Relaxed surfaces of Ag2SnTe3 (Imm2)

Miller indices refer to the conventional cell with roughly a = 4.7 Å, b = 13.8 Å, c = 6.5 Å. A slab's termination, or an adsorbate's site, needn't be the most stable one. Unless it was free, the lattice is the bulk crystal's, which may come from another functional.

A (010) slab (4 Ag, 2 Sn and 6 Te atoms), relaxed in RPBE:
12
Lattice="4.7041 0 0 0 6.6197 0 0 0 26.0858" pbc="T T F"
Te 0 1.692 7.115
Ag 2.352 2.988 7.807
Sn 0 0.298 9.516
Te 2.352 5.145 9.611
Te 0 1.805 11.908
Ag 2.352 3.369 11.925
Ag 0 0.059 14.161
Te 2.352 5.115 14.177
Te 0 1.835 16.475
Sn 2.352 3.608 16.57
Ag 0 6.298 18.279
Te 2.352 5.002 18.971

A (010) slab with OH added as an adsorbate (8 Ag, 1 H, 1 O, 4 Sn and 12 Te atoms), relaxed in RPBE with the first 16 atoms held:
26
Lattice="4.7041 6.6197 0 -4.7041 6.6197 0 0 0 26.0858" pbc="T T F"
Te 0 1.692 5.865
Te 0 8.312 5.865
Ag -2.352 9.608 6.557
Ag 2.352 9.608 6.557
Sn 0 0.298 8.266
Sn 0 6.918 8.266
Te -2.352 5.145 8.361
Te 2.352 5.145 8.361
Te 0 1.805 10.658
Ag -2.352 3.369 10.675
Ag 2.352 3.369 10.675
Te 0 8.425 10.658
Ag 0 0.059 12.911
Te -2.352 5.115 12.927
Te 2.352 5.115 12.927
Ag 0 6.679 12.911
H 0 5.254 14.694
O 0 4.511 15.335
Te 0 8.498 15.285
Te 0 1.425 15.409
Sn -2.045 3.581 15.391
Sn 2.045 3.581 15.391
Ag 0 6.493 17.257
Ag 0 12.607 17.317
Te -2.273 4.886 17.904
Te 2.273 4.886 17.904

A (010) slab with OH added as an adsorbate (8 Ag, 1 H, 1 O, 4 Sn and 12 Te atoms), relaxed in RPBE with the first 16 atoms held:
26
Lattice="4.7041 6.6197 0 -4.7041 6.6197 0 0 0 26.0858" pbc="T T F"
Te 0 1.692 5.865
Te 0 8.312 5.865
Ag -2.352 9.608 6.557
Ag 2.352 9.608 6.557
Sn 0 0.298 8.266
Sn 0 6.918 8.266
Te -2.352 5.145 8.361
Te 2.352 5.145 8.361
Te 0 1.805 10.658
Ag -2.352 3.369 10.675
Ag 2.352 3.369 10.675
Te 0 8.425 10.658
Ag 0 0.059 12.911
Te -2.352 5.115 12.927
Te 2.352 5.115 12.927
Ag 0 6.679 12.911
Te -0.057 1.814 15.234
Sn -2.361 3.566 15.298
Sn 2.353 3.55 15.27
Te 0.052 8.412 15.258
Ag -4.455 6.413 17.093
Ag -0.251 6.381 17.123
Te 2.358 5.471 17.587
Te -2.369 4.816 17.841
O 2.321 3.977 18.97
H -1.455 10.441 19.224

A (010) slab with OH added as an adsorbate (8 Ag, 1 H, 1 O, 4 Sn and 12 Te atoms), relaxed in RPBE with the first 16 atoms held:
26
Lattice="4.7041 6.6197 0 -4.7041 6.6197 0 0 0 26.0858" pbc="T T F"
Te 0 1.692 5.865
Te 0 8.312 5.865
Ag -2.352 9.608 6.557
Ag 2.352 9.608 6.557
Sn 0 0.298 8.266
Sn 0 6.918 8.266
Te -2.352 5.145 8.361
Te 2.352 5.145 8.361
Te 0 1.805 10.658
Ag -2.352 3.369 10.675
Ag 2.352 3.369 10.675
Te 0 8.425 10.658
Ag 0 0.059 12.911
Te -2.352 5.115 12.927
Te 2.352 5.115 12.927
Ag 0 6.679 12.911
Te -0.014 8.701 14.864
Te 0.102 1.927 15.204
Sn 2.376 3.683 15.334
Sn -2.256 3.678 15.673
Ag -4.414 6.381 17.048
Ag 0.633 6.964 16.974
O 1.937 9.022 17.307
Te -1.811 5.686 17.63
Te 2.611 5.103 17.715
H 2.567 9.133 18.043

A (010) slab (8 Ag, 4 Sn and 12 Te atoms), relaxed in RPBE with the first 16 atoms held:
24
Lattice="4.7041 6.6197 0 -4.7041 6.6197 0 0 0 26.0858" pbc="T T F"
Te 0 1.692 5.865
Te 0 8.312 5.865
Ag -2.352 9.608 6.557
Ag 2.352 9.608 6.557
Sn 0 0.298 8.266
Sn 0 6.918 8.266
Te -2.352 5.145 8.361
Te 2.352 5.145 8.361
Te 0 1.805 10.658
Ag -2.352 3.369 10.675
Ag 2.352 3.369 10.675
Te 0 8.425 10.658
Ag 0 0.059 12.911
Te -2.352 5.115 12.927
Te 2.352 5.115 12.927
Ag 0 6.679 12.911
Te 0.013 1.83 15.227
Te -0.009 8.452 15.23
Sn -2.348 3.595 15.314
Sn 2.353 3.611 15.318
Ag -0.009 6.286 17.027
Ag 0.014 12.907 17.015
Te -2.348 4.986 17.723
Te 2.353 5.023 17.71

A (010) slab (4 Ag, 2 Sn and 6 Te atoms), relaxed in r2SCAN+rVV10:
12
Lattice="4.5588 0 0 0 6.4142 0 0 0 25.7716" pbc="T T F"
Te 0 1.624 7.077
Ag 2.279 2.865 7.895
Sn 0 0.315 9.454
Te 2.279 4.991 9.59
Te 0 1.762 11.797
Ag 2.279 3.27 11.798
Ag 0 0.063 13.973
Te 2.279 4.969 13.975
Te 0 1.784 16.182
Sn 2.279 3.522 16.317
Ag 0 6.072 17.877
Te 2.279 4.831 18.694

A (011) slab (12 Ag, 6 Sn and 18 Te atoms), relaxed in r2SCAN+rVV10 with the first 18 atoms held:
36
Lattice="7.8169 0 0 -2.6587 8.7214 0 0 0 31.7827" pbc="T T F"
Te 5.182 3.963 11.644
Te 3.853 8.323 11.644
Ag 6.524 1.989 12.994
Ag 5.195 6.35 12.994
Te 1.33 2.788 13.527
Te 0 7.149 13.527
Sn 2.713 0.827 15.11
Sn 1.384 5.188 15.11
Te 5.316 1.621 15.458
Te 3.987 5.981 15.458
Ag 5.224 3.975 16.86
Ag 3.894 8.336 16.86
Te 1.326 0.404 17.439
Te -0.003 4.765 17.439
Ag 1.339 2.791 18.788
Ag 0.01 7.152 18.788
Te 3.961 3.591 19.321
Te 2.632 7.951 19.321
Te 6.695 2.061 7.663
Te 5.04 6.265 7.79
Ag 4.365 1.312 8.612
Te 1.434 5.235 9.245
Sn -1.194 4.481 9.339
Sn 5.159 8.651 9.254
Te 2.428 0.743 10.259
Ag 2.524 3.464 10.985
Ag 1.376 7.281 11.018
Sn 5.333 1.645 20.897
Sn 3.93 5.945 20.914
Te -1.263 6.775 21.223
Te 0.133 2.428 21.277
Ag 1.845 0.518 22.208
Ag 0.457 4.966 22.226
Ag 1.484 7.607 23.105
Te 4.08 1.544 23.35
Te 2.878 5.347 23.388

A (101) slab (8 Ag, 4 Sn and 12 Te atoms), relaxed in r2SCAN+rVV10 with the first 12 atoms held:
24
Lattice="7.8169 0 0 -3.8558 6.7997 0 0 0 26.5232" pbc="T T F"
Ag 5.225 0.016 10.916
Ag -2.563 4.553 10.916
Sn 1.248 2.142 11.033
Te 6.462 2.26 11.891
Te 2.631 4.517 11.876
Te -1.221 6.736 11.891
Ag 2.622 0.035 14.632
Ag -1.263 2.298 14.632
Sn 2.577 4.424 14.749
Te 0 0 15.592
Te 3.964 2.218 15.607
Te -0.026 4.543 15.607
Sn 0.086 0.148 6.727
Ag 4.063 2.405 8.007
Ag 0.088 4.721 8.007
Te 5.449 0.126 8.162
Te 1.361 2.336 8.242
Te -2.578 4.802 8.162
Ag 3.809 2.124 18.383
Ag -0.031 4.361 18.383
Sn 3.856 6.62 18.453
Te 1.209 2.075 19.34
Te 5.18 4.341 19.289
Te 1.221 6.648 19.289

A (112) slab (10 Ag, 5 Sn and 15 Te atoms), relaxed in r2SCAN+rVV10 with the first 10 atoms held:
30
Lattice="7.8169 0 0 -2.5265 9.8125 0 0 0 26.4491" pbc="T T F"
Ag -1.234 9.139 11.448
Te 2.635 1.717 11.524
Te 3.961 9.47 12.35
Sn 2.577 6.953 12.469
Ag -1.263 4.941 13.166
Te -0.026 7.387 13.219
Ag 2.622 2.846 14.023
Te 3.964 5.236 14.099
Te 0 3.177 14.925
Sn 6.433 0.659 15.044
Te 1.116 2.389 7.375
Te 4.679 0.608 7.599
Sn 7.242 0.464 8.453
Te -1.591 7.995 8.773
Ag 1.011 8.655 9.366
Te 2.412 6.128 9.714
Sn 1.237 3.504 9.926
Ag 5.14 5.784 9.887
Ag 5.126 1.128 10.344
Te 6.42 3.606 10.773
Te 3.805 1.045 15.779
Ag 0.061 8.347 15.871
Te 5.142 8.449 16.431
Ag 3.813 5.884 16.8
Sn 0.044 4.271 17.623
Te 1.326 6.681 17.618
Ag 3.736 2.903 17.749
Ag 1.103 0.525 17.798
Te 5.4 4.775 18.706
Te 1.474 2.641 19.317
